Relaxed structures from a DFT study of a neutral P atom on C's site in H-covered diamond(001)-2×1

They can include metastable forms and reference structures, such as a clean host or a free molecule. Learned potentials proposed many of the starting structures, and made any amorphous part.

A slab (C223H31P), relaxed in r2SCAN+rVV10 with the first 48 atoms held:
255
Lattice="10.0618 0 0 0 10.0618 0 0 0 25" pbc="T T F"
H 1.184 0 6
H 3.847 0 6
H 6.215 0 6
H 8.878 0 6
H 1.184 2.515 6
H 3.847 2.515 6
H 6.215 2.515 6
H 8.878 2.515 6
H 1.184 5.031 6
H 3.847 5.031 6
H 6.215 5.031 6
H 8.878 5.031 6
H 1.184 7.546 6
H 3.847 7.546 6
H 6.215 7.546 6
H 8.878 7.546 6
C 0.8 0 7.01
C 4.231 0 7.01
C 5.831 0 7.01
C 9.262 0 7.01
C 0.8 2.515 7.01
C 4.231 2.515 7.01
C 5.831 2.515 7.01
C 9.262 2.515 7.01
C 0.8 5.031 7.01
C 4.231 5.031 7.01
C 5.831 5.031 7.01
C 9.262 5.031 7.01
C 0.8 7.546 7.01
C 4.231 7.546 7.01
C 5.831 7.546 7.01
C 9.262 7.546 7.01
C 1.258 1.258 7.785
C 3.773 1.258 7.785
C 6.289 1.258 7.785
C 8.804 1.258 7.785
C 1.258 3.773 7.785
C 3.773 3.773 7.785
C 6.289 3.773 7.785
C 8.804 3.773 7.785
C 1.258 6.289 7.785
C 3.773 6.289 7.785
C 6.289 6.289 7.785
C 8.804 6.289 7.785
C 1.258 8.804 7.785
C 3.773 8.804 7.785
C 6.289 8.804 7.785
C 8.804 8.804 7.785
C 2.516 1.258 8.623
C 7.546 1.258 8.623
C 2.516 3.773 8.623
C 7.546 3.773 8.623
C 2.516 6.289 8.623
C 7.546 6.289 8.623
C 2.516 8.804 8.623
C 7.546 8.804 8.623
C 0 1.258 8.782
C 5.031 1.258 8.781
C 0 3.773 8.781
C 5.031 3.773 8.781
C 0 6.289 8.782
C 5.031 6.289 8.781
C 0 8.804 8.782
C 5.031 8.804 8.782
C 2.516 0 9.546
C 7.546 0 9.546
C 2.516 2.516 9.546
C 7.546 2.516 9.546
C 2.516 5.031 9.546
C 7.546 5.031 9.546
C 2.516 7.546 9.546
C 7.546 7.546 9.546
C 0 0 9.633
C 5.031 0 9.633
C 0 2.516 9.633
C 5.031 2.516 9.633
C 0 5.031 9.633
C 5.031 5.031 9.633
C 0 7.546 9.633
C 5.031 7.546 9.633
C 1.27 0 10.481
C 3.762 0 10.481
C 6.3 0 10.481
C 8.792 0 10.48
C 1.269 2.516 10.481
C 3.762 2.516 10.481
C 6.3 2.516 10.481
C 8.792 2.516 10.481
C 1.269 5.031 10.481
C 3.762 5.031 10.481
C 6.3 5.031 10.481
C 8.792 5.031 10.481
C 1.27 7.546 10.481
C 3.762 7.546 10.481
C 6.3 7.546 10.481
C 8.792 7.546 10.48
C 1.271 1.258 11.37
C 3.761 1.258 11.37
C 6.301 1.259 11.37
C 8.791 1.259 11.37
C 1.271 3.773 11.37
C 3.761 3.773 11.371
C 6.301 3.773 11.371
C 8.791 3.773 11.37
C 1.271 6.288 11.37
C 3.761 6.288 11.37
C 6.301 6.288 11.37
C 8.791 6.288 11.37
C 1.271 8.804 11.369
C 3.761 8.804 11.369
C 6.301 8.804 11.369
C 8.791 8.804 11.369
C 0 1.258 12.256
C 2.516 1.259 12.262
C 5.031 1.259 12.258
C 7.546 1.259 12.262
C 0 3.773 12.257
C 2.516 3.773 12.263
C 5.031 3.773 12.259
C 7.546 3.773 12.263
C 0 6.288 12.256
C 2.516 6.288 12.262
C 5.031 6.288 12.258
C 7.546 6.287 12.262
C 0 8.804 12.255
C 2.516 8.804 12.261
C 5.031 8.804 12.257
C 7.546 8.804 12.261
C 0 0 13.149
C 2.516 0.001 13.145
C 7.546 0.001 13.144
C 2.516 2.516 13.148
C 7.545 2.517 13.148
C 2.516 5.03 13.148
C 7.545 5.03 13.148
C 0 7.546 13.149
C 2.516 7.546 13.145
C 7.546 7.545 13.144
C 5.031 0.001 13.151
C 0 2.516 13.152
C 5.03 2.517 13.155
C 0 5.03 13.152
C 5.03 5.03 13.155
C 5.031 7.545 13.151
C 1.271 0 14.035
C 3.76 0.001 14.038
C 6.303 0.002 14.037
C 8.79 0 14.035
C 1.273 2.516 14.039
C 3.759 2.517 14.044
C 6.301 2.517 14.044
C 8.789 2.516 14.038
C 1.273 5.031 14.039
C 3.759 5.03 14.044
C 6.301 5.029 14.044
C 8.789 5.031 14.038
C 1.271 7.547 14.035
C 3.76 7.545 14.038
C 6.303 7.545 14.037
C 8.79 7.546 14.035
C 1.27 1.255 14.924
C 3.76 1.26 14.931
C 6.302 1.26 14.93
C 8.791 1.257 14.925
C 1.272 3.773 14.931
C 3.758 3.773 14.939
C 6.298 3.773 14.939
C 8.789 3.773 14.928
C 1.27 6.291 14.924
C 3.76 6.287 14.931
C 6.302 6.286 14.93
C 8.791 6.29 14.925
C 1.271 8.804 14.923
C 3.761 8.804 14.923
C 6.306 8.804 14.921
C 8.792 8.804 14.924
C -0.001 1.256 15.762
C 5.032 1.261 15.774
C 5.023 3.773 15.789
C 10.061 3.773 15.765
C -0.001 6.29 15.762
C 5.032 6.285 15.774
C 0.001 8.804 15.762
C 5.037 8.804 15.754
C 2.511 1.252 15.868
C 7.549 1.256 15.87
C 2.518 3.773 15.883
C 7.545 3.773 15.876
C 2.511 6.294 15.868
C 7.549 6.29 15.87
C 2.514 8.804 15.866
C 7.55 8.804 15.868
C 0.001 -0.001 16.614
C 5.025 2.524 16.649
C 10.06 2.514 16.614
C 5.025 5.023 16.649
C 10.06 5.033 16.614
C 0.001 7.547 16.614
C 5.037 7.552 16.607
C 5.037 10.056 16.607
C 2.505 2.499 16.8
C 7.55 2.509 16.797
C 2.506 5.048 16.8
C 7.55 5.038 16.797
C 7.55 7.548 16.795
C 2.516 7.553 16.793
C 2.516 10.055 16.793
C 7.55 10.06 16.795
C 3.834 2.445 17.621
C 1.163 2.511 17.604
C 6.212 2.511 17.622
C 8.894 2.513 17.606
C 1.163 5.035 17.604
C 6.212 5.035 17.622
C 8.894 5.033 17.606
C 3.834 5.101 17.621
C 1.169 7.548 17.606
C 8.895 7.548 17.605
C 3.87 7.57 17.592
C 6.205 7.552 17.6
C 3.87 10.039 17.592
C 1.169 10.06 17.606
C 6.205 10.057 17.6
C 8.895 10.061 17.605
C 4.216 1.199 18.409
C 5.847 1.24 18.419
C 0.811 1.256 18.417
C 9.25 1.256 18.417
C 0.811 3.773 18.413
C 9.253 3.773 18.414
C 0.811 6.29 18.417
C 4.216 6.347 18.409
C 5.847 6.306 18.419
C 9.25 6.291 18.417
C 0.812 8.804 18.417
C 4.223 8.804 18.403
C 5.848 8.804 18.41
C 9.251 8.804 18.416
C 5.999 3.773 18.469
P 4.105 3.773 18.847
H 3.786 1.176 19.416
H 6.268 1.227 19.429
H 1.243 1.261 19.423
H 8.819 1.255 19.423
H 1.241 3.773 19.418
H 6.591 3.773 19.388
H 8.835 3.773 19.424
H 1.243 6.285 19.423
H 6.268 6.319 19.429
H 8.819 6.292 19.423
H 3.786 6.37 19.416
H 1.241 8.804 19.424
H 3.786 8.804 19.407
H 6.275 8.804 19.418
H 8.82 8.804 19.422
